Relaxed structures: SrCdAsI

In SrCdAsI, every I atom was replaced by Cl or Br. Each began in the structure of SrCdAsI, and the atoms and the lattice relaxed within its symmetry.

SrCdAsBr (Pmm2), held on the lattice of SrCdAsI, relaxed in PBEsol (VASP):
{"group": "Pmm2", "cell": {"a": 4.629, "b": 5.17, "c": 6.786}, "sites": [["As", "1b", 0, 0.5, 0.7089], ["Br", "1c", 0.5, 0, 0.1933], ["Cd", "1d", 0.5, 0.5, 0.862], ["Sr", "1a", 0, 0, 0.472]]}
